Relaxed structures from a DFT study of these cases:
- bis(cyclopentadienyl)dihydridomolybdenum adsorbed on a full inhibitor layer of (dimethylamino)trimethylsilane (bound by SiMe3(NMe2) + H* → SiC3H9* + C2H7N; 2.8 per nm²) on amorphous SiO2 with 4.1 OH per nm²
- the reaction O-H* + MoCp2H2 → O-MoH(C5H5)2* + H2 (MoCp2H2 = bis(cyclopentadienyl)dihydridomolybdenum) at a full inhibitor layer of (dimethylamino)trimethylsilane (bound by SiMe3(NMe2) + H* → SiC3H9* + C2H7N; 2.8 per nm²) on amorphous SiO2 with 4.1 OH per nm²
- the reaction O-[C3H9Si]* + MoCp2H2 → O-MoH(C5H5)2* + [C3H9Si]H (MoCp2H2 = bis(cyclopentadienyl)dihydridomolybdenum) at a full inhibitor layer of (dimethylamino)trimethylsilane (bound by SiMe3(NMe2) + H* → SiC3H9* + C2H7N; 2.8 per nm²) on amorphous SiO2 with 4.1 OH per nm²
- bis(cyclopentadienyl)dihydridomolybdenum adsorbed on a full inhibitor layer of (dimethylamino)trimethylsilane (bound by SiMe3(NMe2) + H* → SiC3H9* + C2H7N; 2.8 per nm²), less one molecule per cell, on amorphous SiO2 with 4.1 OH per nm²
- the reaction O-H* + MoCp2H2 → O-MoH(C5H5)2* + H2 (MoCp2H2 = bis(cyclopentadienyl)dihydridomolybdenum) at a full inhibitor layer of (dimethylamino)trimethylsilane (bound by SiMe3(NMe2) + H* → SiC3H9* + C2H7N; 2.8 per nm²), less one molecule per cell, on amorphous SiO2 with 4.1 OH per nm²
- the reaction O-[C3H9Si]* + MoCp2H2 → O-MoH(C5H5)2* + [C3H9Si]H (MoCp2H2 = bis(cyclopentadienyl)dihydridomolybdenum) at a full inhibitor layer of (dimethylamino)trimethylsilane (bound by SiMe3(NMe2) + H* → SiC3H9* + C2H7N; 2.8 per nm²), less one molecule per cell, on amorphous SiO2 with 4.1 OH per nm²

They can include metastable forms and reference structures, such as a clean host or a free molecule. Learned potentials proposed many of the starting structures, and made any amorphous part.

A slab (C22H56MoO60Si33), relaxed in r2SCAN+rVV10 with the first 34 atoms held:
172
Lattice="12.0481 0 0 -0.1842 12.0409 0 0 0 30" pbc="T T F"
H 6.495 8.504 6
H 1.397 2.37 6.221
H 5.891 4.253 6.189
H 11.44 11.547 6.235
O 0.269 11.591 6.618
O 0.771 2.226 6.933
O 8.161 3.645 7.092
H 10.633 4.226 7.212
Si 6.606 3.958 7.436
Si 6.571 8.685 7.449
Si 0.771 0.764 7.654
O 7.192 10.182 7.744
H 2.94 4.14 7.884
Si 9.444 3.98 8.027
O 5.941 2.668 8.148
O 7.549 7.546 8.092
O 5.076 8.57 8.086
O 2.237 0.405 8.21
O 6.488 5.182 8.481
O 9.145 0.083 8.704
O 11.695 0.874 8.784
O 9.067 5.368 8.81
O 3.884 10.753 8.875
O 9.703 2.679 8.951
Si 7.654 6.183 8.968
Si 7.948 10.878 9.001
Si 3.326 0.06 9.346
Si 10.2 1.178 9.301
Si 4.285 9.267 9.312
O 8.806 9.659 9.647
O 2.968 8.441 9.835
O 6.863 11.426 10.101
O 5.329 9.28 10.562
O 2.308 11.819 10.685
Si 3.014 4.31 9.321
O 3.06 5.904 9.448
Si 5.344 2.513 9.637
O 4.471 1.156 9.661
O 4.36 3.729 9.999
O 1.775 3.636 10.118
O 7.405 6.406 10.582
Si 2.865 7.021 10.567
O 6.59 2.643 10.651
O 10.352 1.112 10.911
O 1.409 6.767 11.246
Si 9.211 9.487 11.216
O 10.673 10.088 11.481
O 9.087 3.213 11.647
O 11.782 3.282 11.613
O 4.132 7.043 11.593
Si 1.351 3.351 11.658
Si 7.123 11.492 11.705
O 9.032 7.988 11.772
Si 10.474 2.394 11.918
Si 7.64 2.509 11.853
Si 4.979 8.41 11.924
Si 1.959 0.335 12.097
O 7.87 0.915 12.062
Si 7.712 7.061 12.052
O 8.22 10.399 12.098
O 2.024 1.961 12.169
O 0.24 11.974 12.334
O 6.421 7.977 12.505
O 1.84 4.603 12.602
Si 1.245 6.125 12.734
O 5.916 11.135 12.719
Si 11.327 10.767 12.797
O 3.978 9.266 12.868
O 2.656 11.622 13.215
O 7.078 3.064 13.251
O 8.012 6.13 13.347
O 11.848 5.972 13.44
O 0.194 9.552 13.359
O 10.603 1.938 13.456
O 1.922 7.312 13.64
H 4.11 2.936 13.709
O 10.233 11.41 13.84
Si 3.306 10.311 13.905
H 5.778 5.388 13.975
Si 1.092 8.579 14.287
Si 5.828 11.457 14.32
O 5.957 1.005 14.395
Si 10.04 0.84 14.509
H 4.135 5.736 14.469
Si 7.091 2.128 14.582
H 7.797 8.664 14.569
O 8.499 1.322 14.799
C 3.849 2.932 14.77
C 5.138 5.519 14.85
H 2.888 3.449 14.856
O 2.247 9.547 14.867
O 4.434 10.877 14.879
Si 8.34 6.443 14.967
Si 11.522 6.394 14.997
H 3.717 1.899 15.079
O 9.957 6.347 15.083
O 0.046 7.905 15.306
O 7.87 7.991 15.251
O 6.931 10.836 15.318
H 1.753 0.684 15.37
H 5.504 6.379 15.407
O 6.576 3.065 15.767
Si 5.109 3.886 15.752
O 10.74 0.917 15.944
H 1.322 2.25 16.046
O 0.271 5.487 16.083
O 7.755 5.525 16.122
H 11.552 10.17 16.142
C 1.461 1.196 16.292
H 8.93 3.043 16.324
H 3.28 6.386 16.269
H 9.75 8.457 16.624
H 2.459 7.875 16.726
H 5.601 8.529 16.68
Si 11.953 0.463 16.976
H 2.301 1.116 16.987
C 2.676 6.854 17.043
Si 6.55 10.81 16.966
H 4.769 0.296 17.058
H 4.376 9.729 17.085
C -0.152 10.653 17.056
H 6.253 1.229 17.194
H 10.171 8.396 17.23
H 0.883 10.346 17.228
H 10.998 4.329 17.263
C 5.39 9.395 17.308
C 9.069 3.281 17.359
C 5.777 0.293 17.475
Si 1.114 5.94 17.464
H 7.735 8.084 17.476
H 8.883 10.118 17.481
C 4.658 3.897 17.559
H 9.593 6.208 17.583
H 8.613 11.846 17.705
H 4.201 2.942 17.828
H 1.843 3.568 17.804
H 3.972 4.692 17.837
H 5.579 6.507 17.767
C 10.154 4.024 17.854
H 3.289 6.934 17.947
H 11.286 10.263 17.872
C 8.176 10.854 17.856
H 5.572 4.011 18.137
H 0.066 8.075 18.137
Mo 8.317 5.365 18.206
H 7.22 2.5 18.312
C 7.536 7.449 18.32
C 8.145 3.042 18.39
C 1.455 4.377 18.422
H 5.426 9.083 18.352
C 6.377 6.619 18.48
H 5.685 0.274 18.567
C 0.14 7.078 18.571
C 11.571 1.067 18.692
H 11.596 2.15 18.788
H 11.181 6.713 18.775
H 0.553 4.019 18.916
H 8.049 10.697 18.93
H 10.585 0.724 19.015
H 2.192 4.579 19.203
C 9.936 4.263 19.25
H 0.263 0.649 19.381
H 0.677 7.166 19.522
C 8.378 7.269 19.458
C 8.688 3.641 19.576
C 6.52 5.917 19.681
H 9.303 7.785 19.658
H 10.621 4.738 19.935
H 5.848 5.162 20.061
C 7.752 6.306 20.283
H 8.241 3.593 20.556
H 8.152 5.914 21.205

A slab (C22H54MoO60Si33), relaxed in r2SCAN+rVV10 with the first 34 atoms held:
170
Lattice="12.0481 0 0 -0.1842 12.0409 0 0 0 30" pbc="T T F"
H 6.495 8.504 6
H 1.397 2.37 6.221
H 5.891 4.253 6.189
H 11.44 11.547 6.235
O 0.269 11.591 6.618
O 0.771 2.226 6.933
O 8.161 3.645 7.092
H 10.633 4.226 7.212
Si 6.606 3.958 7.436
Si 6.571 8.685 7.449
Si 0.771 0.764 7.654
O 7.192 10.182 7.744
H 2.94 4.14 7.884
Si 9.444 3.98 8.027
O 5.941 2.668 8.148
O 7.549 7.546 8.092
O 5.076 8.57 8.086
O 2.237 0.405 8.21
O 6.488 5.182 8.481
O 9.145 0.083 8.704
O 11.695 0.874 8.784
O 9.067 5.368 8.81
O 3.884 10.753 8.875
O 9.703 2.679 8.951
Si 7.654 6.183 8.968
Si 7.948 10.878 9.001
Si 3.326 0.06 9.346
Si 10.2 1.178 9.301
Si 4.285 9.267 9.312
O 8.806 9.659 9.647
O 2.968 8.441 9.835
O 6.863 11.426 10.101
O 5.329 9.28 10.562
O 2.308 11.819 10.685
Si 3.02 4.306 9.32
O 3.071 5.901 9.44
Si 5.348 2.51 9.639
O 4.472 1.155 9.66
O 4.366 3.727 10.001
O 1.782 3.629 10.117
O 7.406 6.404 10.586
Si 2.872 7.017 10.559
O 6.592 2.631 10.658
O 10.353 1.116 10.911
O 1.417 6.759 11.234
Si 9.197 9.487 11.22
O 10.656 10.096 11.48
O 11.789 3.279 11.615
O 4.137 7.04 11.588
O 9.085 3.211 11.654
Si 1.358 3.345 11.658
Si 7.113 11.493 11.702
O 9.031 7.986 11.773
Si 10.476 2.395 11.919
Si 7.642 2.498 11.862
Si 4.979 8.408 11.924
Si 1.955 0.329 12.097
O 7.883 0.905 12.068
Si 7.711 7.06 12.059
O 8.189 10.382 12.103
O 2.029 1.954 12.173
O 0.233 11.973 12.327
O 6.418 7.977 12.511
O 1.859 4.596 12.596
Si 1.253 6.115 12.718
O 5.868 11.172 12.679
Si 11.32 10.767 12.792
O 3.975 9.256 12.876
O 2.64 11.604 13.217
O 7.077 3.038 13.265
O 11.848 5.953 13.399
O 8.011 6.146 13.368
O 0.186 9.551 13.351
O 10.603 1.938 13.458
O 1.91 7.305 13.635
H 4.054 2.862 13.822
O 10.228 11.407 13.837
Si 3.291 10.297 13.91
H 5.789 5.341 13.976
Si 1.068 8.566 14.28
Si 5.811 11.441 14.29
O 5.969 0.983 14.44
Si 10.051 0.837 14.51
H 4.14 5.687 14.459
Si 7.101 2.111 14.602
H 7.878 8.68 14.566
O 8.511 1.308 14.818
C 5.143 5.486 14.845
C 3.835 2.895 14.892
O 2.228 9.53 14.869
O 4.421 10.876 14.877
H 2.876 3.413 14.997
Si 11.542 6.341 14.968
Si 8.389 6.449 14.982
O 9.988 6.184 15.094
H 3.72 1.872 15.241
O 8.099 8.042 15.249
O 6.95 10.745 15.191
O 0 7.878 15.273
H 1.785 0.521 15.449
H 5.504 6.357 15.389
O 6.596 3.059 15.783
Si 5.132 3.881 15.795
O 10.778 0.908 15.933
O 0.352 5.458 16.027
H 11.32 10.087 16.132
H 1.438 2.07 16.203
O 7.742 5.592 16.156
H 8.934 3.131 16.273
H 3.321 6.429 16.252
C 1.5 0.997 16.391
H 5.621 8.406 16.625
H 2.472 7.897 16.724
Si 6.698 10.647 16.856
Si 11.922 0.347 16.991
C 2.704 6.875 17.028
H 4.467 9.692 16.977
C 11.756 10.527 17.029
H 5.091 0.326 17.11
H 2.309 0.822 17.105
H 8.993 9.749 17.091
H 0.734 10.159 17.117
H 11.051 4.314 17.22
C 5.457 9.307 17.218
H 6.69 1.056 17.253
C 9.091 3.33 17.314
Si 1.154 5.93 17.424
H 8.894 11.482 17.41
C 6.101 0.175 17.497
H 7.75 8.072 17.466
C 4.742 3.948 17.614
H 9.665 6.252 17.563
C 8.4 10.522 17.58
H 1.979 3.597 17.766
C 10.206 4.02 17.815
H 4.352 2.979 17.939
H 4.016 4.712 17.879
H 5.63 6.493 17.947
H 3.31 6.955 17.937
H 11.812 7.914 17.92
H 11.189 10.147 17.88
H 5.664 4.145 18.156
Mo 8.398 5.405 18.216
H 7.22 2.598 18.267
C 8.167 3.098 18.349
C 7.605 7.476 18.346
H 5.467 9.033 18.273
C 1.513 4.368 18.378
C 0.13 7.061 18.493
H 6.036 0.105 18.588
C 6.476 6.627 18.597
C 11.514 0.967 18.697
H 8.385 10.333 18.655
H 11.644 2.043 18.797
H 0.602 3.949 18.803
H 11.32 6.567 18.944
H 10.484 0.729 18.97
C 10.008 4.234 19.217
H 2.19 4.583 19.209
H 0.772 7.448 19.291
H 0.125 0.478 19.421
C 8.521 7.344 19.431
C 8.743 3.647 19.543
H 9.452 7.874 19.549
C 6.722 5.953 19.802
H 10.715 4.664 19.908
H 6.099 5.186 20.238
C 7.977 6.387 20.315
H 8.307 3.595 20.527
H 8.452 6.017 21.211

A slab (C12H44O60Si33), relaxed in r2SCAN+rVV10 with the first 34 atoms held:
149
Lattice="12.0481 0 0 -0.1842 12.0409 0 0 0 27.5" pbc="T T F"
H 6.495 8.504 6
H 1.397 2.37 6.221
H 5.891 4.253 6.189
H 11.44 11.547 6.235
O 0.269 11.591 6.618
O 0.771 2.226 6.933
O 8.161 3.645 7.092
H 10.633 4.226 7.212
Si 6.606 3.958 7.436
Si 6.571 8.685 7.449
Si 0.771 0.764 7.654
O 7.192 10.182 7.743
H 2.94 4.14 7.884
Si 9.444 3.98 8.027
O 5.941 2.668 8.148
O 7.549 7.546 8.092
O 5.076 8.57 8.086
O 2.237 0.405 8.21
O 6.488 5.182 8.481
O 9.145 0.083 8.704
O 11.695 0.874 8.784
O 9.067 5.368 8.81
O 3.884 10.753 8.875
O 9.703 2.679 8.951
Si 7.654 6.183 8.968
Si 7.948 10.878 9
Si 3.326 0.06 9.347
Si 10.2 1.178 9.301
Si 4.285 9.267 9.312
O 8.806 9.659 9.647
O 2.968 8.441 9.835
O 6.863 11.426 10.101
O 5.329 9.28 10.562
O 2.308 11.819 10.685
Si 3.009 4.308 9.329
O 3.021 5.902 9.473
O 4.469 1.163 9.661
Si 5.355 2.517 9.656
O 4.369 3.741 9.99
O 1.785 3.623 10.148
O 7.356 6.453 10.532
Si 2.851 7.028 10.588
O 6.553 2.638 10.746
O 10.351 1.097 10.907
Si 9.201 9.504 11.214
O 1.406 6.778 11.299
O 10.672 10.095 11.441
O 11.759 3.266 11.607
O 4.131 7.045 11.599
Si 1.333 3.335 11.679
O 9.052 7.991 11.737
Si 7.105 11.5 11.712
O 9.057 3.186 11.75
Si 10.461 2.359 11.919
Si 5.004 8.394 11.927
Si 7.603 2.47 11.963
Si 7.732 7.073 11.976
Si 2.01 0.325 12.12
O 7.931 0.891 12.059
O 8.167 10.368 12.093
O 2.031 1.958 12.204
O 0.295 11.942 12.346
O 6.439 7.924 12.516
O 1.762 4.587 12.651
Si 11.383 10.717 12.75
O 5.862 11.313 12.73
Si 1.203 6.12 12.778
O 4.036 9.265 12.89
O 8.134 5.949 13.049
O 2.744 11.637 13.235
O 0.267 9.488 13.251
O 7.034 2.897 13.416
O 10.663 1.892 13.453
O 11.779 6.025 13.469
O 1.917 7.26 13.711
O 10.281 11.332 13.785
Si 3.379 10.314 13.935
H 10.02 3.755 14.177
Si 1.12 8.581 14.281
Si 5.911 11.401 14.377
Si 10.146 0.741 14.491
Si 8.66 5.584 14.541
H 4.088 2.974 14.675
O 9.275 4.087 14.684
O 6.076 0.91 14.8
O 8.619 1.171 14.833
Si 7.243 2.033 14.795
H 4.72 4.621 14.824
O 2.27 9.555 14.849
O 4.52 10.802 14.946
Si 11.404 6.526 15.002
O 9.802 6.652 15.001
O 7.134 10.574 14.984
H 1.694 1.408 15.199
O 0.012 7.999 15.302
C 4.272 3.79 15.377
O 7.435 5.646 15.583
H 9.518 8.926 15.617
H 3.301 4.122 15.753
O 10.92 0.752 15.875
H 1.007 2.897 15.859
H 7.284 4.769 15.97
C 1.39 1.908 16.124
O 6.915 2.957 16.087
O -0.009 5.56 16.13
H 6.427 7.758 16.086
H 2.92 6.487 16.197
C 9.261 9.505 16.502
Si 7.473 9.972 16.505
H 9.896 10.393 16.519
H 0.889 10.692 16.484
H 2.291 2.036 16.722
Si 5.395 3.275 16.768
C 6.328 8.547 16.833
H 5.29 8.889 16.839
H 2.289 7.975 16.905
Si 0.095 0.878 16.967
H 4.56 0.944 17.064
C 2.428 6.907 17.078
H 9.502 8.898 17.378
C 0.578 11.234 17.379
H 7.879 0.196 17.509
H 5.807 5.628 17.504
Si 0.834 6.035 17.508
C 4.787 1.793 17.71
H 6.541 8.1 17.808
C 7.174 11.31 17.766
H 3.126 6.805 17.914
H -0.162 10.627 17.904
H 6.111 11.53 17.865
H 1.922 3.847 17.969
C 5.642 4.663 17.984
H 11.563 8.071 17.962
H 1.458 11.322 18.024
H 3.883 2.055 18.267
H 10.864 2.553 18.266
H 5.536 1.482 18.442
C 11.352 1.602 18.487
C 1.262 4.529 18.505
C 11.778 7.151 18.508
H 4.745 4.747 18.605
H 6.484 4.463 18.651
H 10.828 6.665 18.748
H 7.534 10.986 18.747
H 10.581 0.909 18.832
H 0.381 3.973 18.819
H 0.009 1.752 19.306
H 1.786 4.859 19.407
H 0.213 7.425 19.448

A slab (C22H56MoO60Si33), relaxed in r2SCAN+rVV10 with the first 34 atoms held:
172
Lattice="12.0481 0 0 -0.1842 12.0409 0 0 0 30" pbc="T T F"
H 6.495 8.504 6
H 1.397 2.37 6.221
H 5.891 4.253 6.189
H 11.44 11.547 6.235
O 0.269 11.591 6.618
O 0.771 2.226 6.933
O 8.161 3.645 7.092
H 10.633 4.226 7.212
Si 6.606 3.958 7.436
Si 6.571 8.685 7.449
Si 0.771 0.764 7.654
O 7.192 10.182 7.744
H 2.94 4.14 7.884
Si 9.444 3.98 8.027
O 5.941 2.668 8.148
O 7.549 7.546 8.092
O 5.076 8.57 8.086
O 2.237 0.405 8.21
O 6.488 5.182 8.481
O 9.145 0.083 8.704
O 11.695 0.874 8.784
O 9.067 5.368 8.81
O 3.884 10.753 8.875
O 9.703 2.679 8.951
Si 7.654 6.183 8.968
Si 7.948 10.878 9.001
Si 3.326 0.06 9.346
Si 10.2 1.178 9.301
Si 4.285 9.267 9.312
O 8.806 9.659 9.647
O 2.968 8.441 9.835
O 6.863 11.426 10.101
O 5.329 9.28 10.562
O 2.308 11.819 10.685
Si 2.998 4.313 9.334
O 2.983 5.904 9.524
O 4.471 1.166 9.665
Si 5.362 2.523 9.674
O 4.363 3.746 9.983
O 1.769 3.624 10.144
O 7.32 6.475 10.511
Si 2.831 7.045 10.628
O 6.511 2.659 10.83
O 10.355 1.087 10.897
Si 9.208 9.495 11.21
O 1.403 6.807 11.387
O 10.684 10.064 11.438
O 11.73 3.291 11.6
O 4.115 7.074 11.635
Si 1.303 3.344 11.669
O 9.055 7.978 11.721
Si 7.12 11.492 11.727
O 9.054 3.17 11.75
Si 10.455 2.341 11.917
Si 7.719 7.081 11.945
Si 5.002 8.417 11.936
O 7.947 0.882 12.013
Si 7.609 2.454 12.02
Si 1.989 0.349 12.091
O 8.197 10.368 12.104
O 2.006 1.973 12.198
O 0.28 11.946 12.262
O 6.451 7.957 12.495
O 1.734 4.576 12.666
Si 11.477 10.662 12.704
O 5.945 11.305 12.835
Si 1.196 6.103 12.852
O 4.06 9.306 12.911
O 8.086 5.912 12.97
O 0.456 9.456 13.06
O 2.708 11.645 13.194
O 10.741 1.794 13.398
O 7.175 2.795 13.545
O 11.781 5.99 13.587
O 1.924 7.21 13.816
Si 3.351 10.356 13.923
O 10.511 11.21 13.898
H 10.403 4.17 13.978
Si 1.142 8.589 14.236
Si 8.665 5.522 14.43
Si 10.325 0.669 14.483
O 9.572 4.169 14.462
Si 5.91 11.373 14.487
O 8.752 0.874 14.749
H 5.925 7.366 14.663
Si 7.492 1.911 14.914
O 9.668 6.736 14.921
O 2.267 9.563 14.851
O 4.418 10.948 14.946
O 6.253 0.849 14.983
Si 11.275 6.652 15.025
H 3.295 3.772 15.148
O -0.112 8.142 15.162
H 1.572 11.985 15.175
O 6.859 10.318 15.253
O 7.436 5.324 15.439
H 3.651 5.479 15.367
H 4.442 8.044 15.363
C 5.474 7.753 15.573
O 11.131 0.931 15.842
H 7.339 4.387 15.771
C 3.222 4.603 15.857
H 2.089 1.47 15.965
H 2.159 4.791 16.034
C 1.811 0.43 16.147
O 7.542 2.824 16.214
O 11.786 5.868 16.348
H 5.446 6.918 16.276
H 8.75 8.318 16.365
Si 6.418 9.14 16.371
H 11.443 9.957 16.487
H 2.428 11.99 16.711
Si 0.146 0.31 16.939
H 2.511 7.185 16.909
H 5.519 3.743 17.033
H 7.849 11.812 16.989
H 8.582 5.266 17.116
H 1.472 8.595 17.132
C 8.016 8.582 17.125
H 5.648 0.977 17.179
C 11.477 10.623 17.348
H 9.406 1.826 17.444
Si 4.15 4.145 17.414
H 4.475 10.351 17.398
H 10.713 3.762 17.599
C 1.748 7.63 17.553
H 8.434 9.377 17.749
Si 0.274 6.512 17.809
H 7.863 7.708 17.763
C 5.312 9.751 17.757
H 10.467 10.656 17.77
C 7.643 0.262 17.866
C 6.347 0.856 17.989
H 3.74 1.735 17.989
H 2.249 2.631 17.95
C 8.764 4.714 18.021
H 10.508 8.209 17.996
H 0.081 10.174 18.101
H 4.887 8.859 18.23
Mo 8.107 2.425 18.269
C 3.291 2.692 18.254
C 9.876 3.882 18.264
H 4.943 6.344 18.326
H 0.178 2.329 18.431
C 0.073 1.251 18.54
H 1.448 4.414 18.505
H 2.218 7.827 18.521
H 5.843 10.31 18.527
C 10.943 7.444 18.636
C 4.314 5.525 18.681
H 11.168 1.052 19.03
C 0.779 5.14 18.961
H 3.353 5.946 18.967
H 10.145 6.77 18.951
C 8.302 0.371 19.134
C 7.855 4.621 19.087
H 0.878 0.904 19.194
H 6.919 5.148 19.169
C 6.209 1.363 19.279
H 3.3 2.787 19.343
H 11.969 4.611 19.372
H 9.062 11.967 19.404
H 11.332 7.943 19.529
C 9.701 3.282 19.558
H 4.77 5.118 19.589
H 5.364 1.914 19.659
H 1.312 5.589 19.804
C 7.415 1.078 19.993
H 10.421 2.68 20.085
C 8.441 3.742 20.056
H 7.603 1.316 21.027
H 8.028 3.524 21.027

A slab (C19H46MoO60Si32), relaxed in r2SCAN+rVV10 with the first 34 atoms held:
158
Lattice="12.0481 0 0 -0.1842 12.0409 0 0 0 30" pbc="T T F"
H 6.495 8.504 6
H 1.397 2.37 6.221
H 5.891 4.253 6.189
H 11.44 11.547 6.235
O 0.269 11.591 6.618
O 0.771 2.226 6.933
O 8.161 3.645 7.092
H 10.633 4.226 7.212
Si 6.606 3.958 7.436
Si 6.571 8.685 7.449
Si 0.771 0.764 7.654
O 7.192 10.182 7.744
H 2.94 4.14 7.884
Si 9.444 3.98 8.027
O 5.941 2.668 8.148
O 7.549 7.546 8.092
O 5.076 8.57 8.086
O 2.237 0.405 8.21
O 6.488 5.182 8.481
O 9.145 0.083 8.704
O 11.695 0.874 8.784
O 9.067 5.368 8.81
O 3.884 10.753 8.875
O 9.703 2.679 8.951
Si 7.654 6.183 8.968
Si 7.948 10.878 9.001
Si 3.326 0.06 9.346
Si 10.2 1.178 9.301
Si 4.285 9.267 9.312
O 8.806 9.659 9.647
O 2.968 8.441 9.835
O 6.863 11.426 10.101
O 5.329 9.28 10.562
O 2.308 11.819 10.685
Si 3.009 4.305 9.332
O 3.019 5.899 9.487
O 4.471 1.162 9.662
Si 5.362 2.515 9.661
O 4.369 3.737 9.991
O 1.783 3.624 10.151
O 7.334 6.467 10.519
Si 2.847 7.032 10.595
O 6.552 2.64 10.761
O 10.365 1.088 10.902
Si 9.182 9.507 11.223
O 1.402 6.783 11.309
O 10.645 10.104 11.482
O 11.752 3.264 11.616
O 4.121 7.056 11.612
Si 1.324 3.33 11.678
O 9.046 7.989 11.731
Si 7.099 11.513 11.717
O 9.071 3.177 11.757
Si 10.465 2.336 11.929
Si 5.008 8.397 11.929
O 7.97 0.887 12.018
Si 7.617 2.46 11.972
Si 7.724 7.072 11.961
Si 1.998 0.324 12.112
O 8.134 10.355 12.106
O 2.023 1.954 12.205
O 0.287 11.935 12.33
O 6.439 7.923 12.519
O 1.744 4.581 12.658
Si 1.188 6.112 12.781
Si 11.406 10.7 12.771
O 5.866 11.396 12.765
O 4.07 9.282 12.907
O 8.124 5.922 12.997
O 0.321 9.47 13.21
O 2.721 11.623 13.224
O 10.702 1.836 13.444
O 7.065 2.85 13.436
O 11.753 6.032 13.461
O 1.917 7.226 13.732
Si 3.377 10.321 13.936
O 10.382 11.291 13.899
H 10.213 3.993 14.02
Si 1.136 8.566 14.272
Si 5.889 11.454 14.417
Si 10.188 0.731 14.524
Si 8.661 5.587 14.49
O 9.447 4.16 14.574
O 8.636 1.067 14.786
Si 7.309 2.022 14.843
O 6.096 0.938 14.922
O 9.736 6.739 14.946
O 2.291 9.528 14.85
H 1.791 1.03 14.956
Si 11.335 6.562 14.973
O 7.053 10.538 15.028
O 4.478 10.87 14.957
O -0.009 8.011 15.273
H 6.208 7.604 15.415
O 7.45 5.534 15.529
H 7.233 4.582 15.749
H 1.407 2.526 15.807
O 10.917 0.886 15.946
C 1.629 1.464 15.945
H 4.575 3.073 15.936
H 9.378 8.877 15.928
O 7.2 3.04 16.048
O 11.894 5.589 16.137
H -0.064 10.275 16.105
H 2.785 6.445 16.269
C 6.027 8.183 16.319
H 4.976 8.487 16.334
H 2.571 1.379 16.488
Si 7.104 9.691 16.459
Si 0.24 0.599 16.825
C 8.899 9.359 16.779
H 2.153 7.954 16.933
C 4.637 3.257 16.997
H 9.575 3.547 16.959
H 9.413 10.308 16.962
C 0.319 10.805 16.976
H 4.972 5.458 17.091
C 2.281 6.889 17.13
H 1.373 10.546 17.095
H 6.199 7.509 17.163
Si 0.667 6.04 17.529
C 4.899 4.509 17.599
H 9.044 8.723 17.656
H 5.375 11.005 17.653
H 4.481 1.195 17.803
H 11.823 10.418 17.841
C 6.419 10.742 17.841
C 9.093 3.602 17.925
H 1.526 3.734 17.946
H 11.355 8.064 17.946
H 6.835 1.555 18.033
C 4.621 2.249 17.983
H 8.447 5.725 17.992
H 2.954 6.794 17.986
H 6.981 11.669 17.969
Mo 6.745 3.213 18.084
C 8.457 4.747 18.447
C 12.026 1.247 18.55
C 1.027 4.515 18.523
C 11.62 7.174 18.52
H 9.186 1.491 18.602
H 11.567 2.232 18.561
C 8.844 2.498 18.771
H 10.698 6.67 18.82
H 6.459 10.19 18.785
H 0.114 4.102 18.951
C 5.015 4.266 19.013
H 11.388 0.569 19.121
H 0.933 1.32 19.077
C 4.852 2.863 19.252
H 1.688 4.78 19.353
H 0.084 7.504 19.428
C 7.824 4.349 19.676
H 5.136 5.025 19.768
C 8.057 2.951 19.88
H 4.838 2.365 20.208
H 7.316 5.009 20.358
H 7.766 2.361 20.734
